Relaxed structures: Pm-3m NbRh3(100) on Fm-3m TiC(100)

5 cells of NbRh3(100) on 8 of TiC(100), with [02-1] along [001]; the film is strained by +0.2% and +0.2% in the plane and −0.1% along its normal. The learned potential PET-MAD placed the film on the substrate, for up to three pairs of terminations. DFT then relaxed up to 6 Å on each side of the interface, with the rest of the substrate held and the rest of the film rigid, and the same atoms of each slab alone.

The strained slab of Pm-3m NbRh3(100) alone (15 Nb and 45 Rh atoms), relaxed in r2SCAN+rVV10:
60
Lattice="6.1178 6.1178 0 -6.1178 6.1178 0 0 0 23.04" pbc="T T F"
Rh -0.306 2.143 6.737
Rh 4.588 4.59 6.737
Rh 0.917 5.813 6.737
Rh -2.753 7.037 6.737
Rh 2.141 9.484 6.737
Nb 2.14 3.367 6.887
Nb -1.531 4.591 6.887
Nb -5.202 5.815 6.887
Nb 3.363 7.038 6.887
Nb -0.307 8.262 6.887
Rh 1.529 1.532 8.634
Rh -2.142 2.755 8.634
Rh 0.305 3.979 8.634
Rh -3.366 5.202 8.634
Rh 2.752 5.202 8.634
Rh -0.918 6.426 8.634
Rh 5.199 6.426 8.634
Rh 1.528 7.649 8.634
Rh -2.142 8.873 8.634
Rh 0.305 10.096 8.634
Rh -0.307 2.143 10.594
Nb 2.14 3.367 10.643
Nb -1.531 4.591 10.643
Rh 4.587 4.59 10.594
Nb -5.201 5.814 10.643
Rh 0.917 5.814 10.594
Rh -2.754 7.038 10.594
Nb 3.364 7.038 10.643
Nb -0.307 8.261 10.643
Rh 2.14 9.485 10.594
Rh 1.528 1.531 12.509
Rh -2.142 2.755 12.509
Rh 0.305 3.979 12.509
Rh -3.366 5.202 12.509
Rh 2.752 5.202 12.509
Rh -0.919 6.426 12.509
Rh 5.199 6.426 12.509
Rh 1.528 7.65 12.509
Rh -2.143 8.873 12.509
Rh 0.305 10.096 12.509
Rh -0.306 2.143 14.441
Rh 4.588 4.59 14.441
Rh 0.917 5.814 14.441
Rh -2.753 7.037 14.441
Rh 2.141 9.484 14.441
Nb 2.141 3.367 14.483
Nb -1.529 4.591 14.483
Nb -5.2 5.814 14.483
Nb 3.365 7.038 14.483
Nb -0.306 8.262 14.483
Rh 1.532 1.532 16.233
Rh -2.139 2.756 16.233
Rh 0.308 3.977 16.233
Rh -3.363 5.201 16.233
Rh 2.755 5.203 16.233
Rh -0.916 6.426 16.233
Rh 5.202 6.424 16.233
Rh 1.531 7.648 16.233
Rh -2.139 8.871 16.233
Rh 0.308 10.097 16.233

The interface (48 C, 15 Nb, 45 Rh and 48 Ti atoms), relaxed in r2SCAN+rVV10:
156
Lattice="6.1178 6.1178 0 -6.1178 6.1178 0 0 0 35.84" pbc="T T F"
C -0.001 0 6.701
C -3.06 3.059 6.701
C -0.001 3.059 6.701
C 3.058 3.059 6.701
C -3.06 6.118 6.701
C -0.001 6.118 6.701
C 3.058 6.118 6.701
C -0.001 9.177 6.701
Ti -1.531 1.53 6.802
Ti 1.528 1.53 6.802
Ti -4.59 4.589 6.802
Ti -1.531 4.589 6.802
Ti 1.528 4.589 6.802
Ti 4.587 4.589 6.802
Ti -1.531 7.648 6.802
Ti 1.528 7.648 6.802
Ti -0.001 0.002 8.891
C 1.528 1.529 8.875
Ti -3.06 3.061 8.891
Ti -0.001 3.061 8.891
Ti 3.058 3.061 8.891
C -1.531 4.588 8.875
C 1.528 4.588 8.875
C 4.587 4.588 8.875
Ti -3.06 6.12 8.891
Ti -0.001 6.12 8.891
Ti 3.058 6.12 8.891
C -1.531 7.647 8.875
C 1.528 7.647 8.875
C 4.587 7.647 8.875
Ti -0.001 9.178 8.891
C 1.528 10.706 8.875
C 0 -0.001 11.028
Ti -1.53 1.532 11.036
Ti 1.528 1.532 11.036
C -3.059 3.058 11.028
C 0 3.058 11.028
C 3.059 3.058 11.028
Ti -4.589 4.591 11.036
Ti -1.53 4.591 11.036
Ti 1.528 4.591 11.036
Ti 4.587 4.591 11.036
C -3.059 6.117 11.028
C 0 6.117 11.028
C 3.058 6.117 11.028
Ti -1.53 7.65 11.036
Ti 1.528 7.649 11.036
C 0 9.176 11.028
C -1.53 1.53 13.196
Ti -3.05 3.051 13.175
Ti 0 3.059 13.19
Ti 3.058 3.06 13.19
C -4.589 4.589 13.209
C -1.531 4.587 13.203
C 1.529 4.589 13.199
C 4.589 4.591 13.203
Ti -3.051 6.128 13.175
Ti -0.001 6.117 13.19
Ti 3.057 6.118 13.19
Ti 6.107 6.126 13.175
C -4.587 7.647 13.203
C -1.53 7.648 13.196
C 1.527 7.649 13.203
Ti -0.009 9.167 13.175
Ti -4.589 4.588 15.227
Ti -1.53 1.529 15.327
C -0.003 3.066 15.348
C 3.05 3.056 15.348
Ti -1.532 4.586 15.33
Ti 1.529 4.588 15.325
Ti 4.589 4.59 15.33
C 0.007 6.12 15.348
C 3.061 6.109 15.348
Ti -4.588 7.645 15.33
Ti -1.53 7.647 15.327
Ti 1.527 7.648 15.33
C -6.098 6.112 15.368
C -3.065 6.097 15.369
C 0.005 9.197 15.368
C 3.038 9.182 15.368
Ti -0.005 0.104 17.436
Ti 3.008 3.013 17.438
Ti -0.045 3.108 17.438
Ti -2.955 6.121 17.436
Ti 3.103 6.067 17.438
Ti 0.049 6.162 17.438
Ti 3.062 9.071 17.436
Ti -0.105 9.171 17.436
C -1.53 7.646 17.479
C 4.588 7.646 17.479
C 1.529 4.588 17.583
C -1.532 4.585 17.656
C 4.59 4.59 17.656
C -4.587 7.644 17.657
C 1.526 7.648 17.655
C 1.528 10.703 18.492
Rh -1.531 7.644 19.54
Rh 4.587 7.644 19.54
Rh -2.749 4.118 19.583
Rh -4.123 6.425 19.582
Rh 1.062 8.862 19.582
Rh -0.313 11.169 19.581
Rh 0.984 2.728 19.669
Rh 3.385 4.041 19.67
Rh -0.329 5.129 19.668
Rh 2.072 6.441 19.669
Nb 0.264 0.937 21.493
Rh -0.933 3.306 21.517
Nb 1.528 4.585 21.462
Nb -2.12 5.849 21.493
Rh 3.989 5.864 21.517
Rh 0.249 7.046 21.517
Rh -3.311 8.242 21.517
Nb 2.792 8.232 21.493
Nb -0.942 9.438 21.493
Rh 1.528 10.703 21.511
Rh 0.916 2.74 23.444
Rh -2.754 3.975 23.441
Rh 3.372 3.973 23.444
Rh -0.316 5.196 23.444
Rh -3.98 6.421 23.441
Rh 2.14 6.428 23.444
Rh 0.918 8.867 23.441
Rh -0.308 11.312 23.441
Rh -1.531 7.643 23.46
Rh 4.587 7.644 23.46
Nb 0.303 0.915 25.319
Nb 1.526 4.586 25.319
Nb -2.144 5.809 25.319
Nb 2.75 8.257 25.319
Nb -0.921 9.48 25.319
Rh -0.917 3.36 25.359
Rh 3.977 5.808 25.359
Rh 0.306 7.031 25.359
Rh -3.365 8.255 25.359
Rh 1.53 10.702 25.359
Rh 0.916 2.747 27.305
Rh -2.755 3.971 27.305
Rh 3.361 3.972 27.304
Rh -0.309 5.196 27.304
Rh -3.98 6.419 27.304
Rh 2.14 6.418 27.305
Rh -1.531 7.642 27.305
Rh 4.585 7.643 27.304
Rh 0.914 8.866 27.304
Rh -0.307 11.312 27.305
Nb 0.304 0.917 29.107
Nb 1.527 4.587 29.107
Nb -2.144 5.811 29.107
Nb 2.751 8.258 29.107
Nb -0.92 9.482 29.107
Rh -0.916 3.358 29.16
Rh 3.978 5.805 29.16
Rh 0.308 7.028 29.16
Rh -3.363 8.252 29.16
Rh 1.531 10.699 29.16

The strained slab of Pm-3m NbRh3(100) alone (15 Nb and 45 Rh atoms), relaxed in r2SCAN+rVV10:
60
Lattice="6.1178 6.1178 0 -6.1178 6.1178 0 0 0 23.04" pbc="T T F"
Rh 0.915 2.748 6.767
Rh -2.756 3.971 6.767
Rh 3.362 3.971 6.767
Rh -0.309 5.195 6.767
Rh -3.979 6.418 6.767
Rh 2.138 6.418 6.767
Rh -1.532 7.642 6.767
Rh 4.585 7.642 6.767
Rh 0.915 8.865 6.767
Rh -0.309 11.313 6.767
Nb 0.303 0.912 8.494
Nb 1.526 4.583 8.494
Nb -2.144 5.807 8.494
Nb 2.75 8.254 8.494
Nb -0.921 9.477 8.494
Rh -0.921 3.359 8.609
Rh 3.974 5.806 8.609
Rh 0.303 7.03 8.609
Rh -3.368 8.254 8.609
Rh 1.526 10.701 8.609
Rh 0.915 2.747 10.523
Rh -2.756 3.971 10.523
Rh 3.362 3.971 10.523
Rh -0.309 5.194 10.523
Rh -3.98 6.418 10.523
Rh 2.139 6.418 10.523
Rh -1.532 7.642 10.523
Rh 4.585 7.642 10.523
Rh 0.915 8.865 10.523
Rh -0.308 11.312 10.523
Nb 0.301 0.913 12.393
Rh -0.919 3.359 12.432
Nb 1.525 4.584 12.393
Nb -2.146 5.808 12.393
Rh 3.975 5.806 12.432
Rh 0.305 7.029 12.432
Rh -3.366 8.253 12.432
Nb 2.748 8.255 12.393
Nb -0.922 9.478 12.393
Rh 1.528 10.7 12.432
Rh 0.915 2.746 14.378
Rh -2.756 3.969 14.378
Rh 3.36 3.97 14.378
Rh -0.311 5.194 14.378
Rh -3.982 6.417 14.378
Rh 2.138 6.416 14.378
Rh -1.532 7.64 14.378
Rh 4.583 7.641 14.378
Rh 0.913 8.864 14.378
Rh -0.309 11.31 14.378
Nb 0.302 0.915 16.18
Rh -0.917 3.356 16.234
Nb 1.526 4.585 16.18
Nb -2.145 5.809 16.18
Rh 3.977 5.803 16.234
Rh 0.306 7.026 16.234
Rh -3.365 8.25 16.234
Nb 2.749 8.256 16.18
Nb -0.922 9.48 16.18
Rh 1.53 10.697 16.234
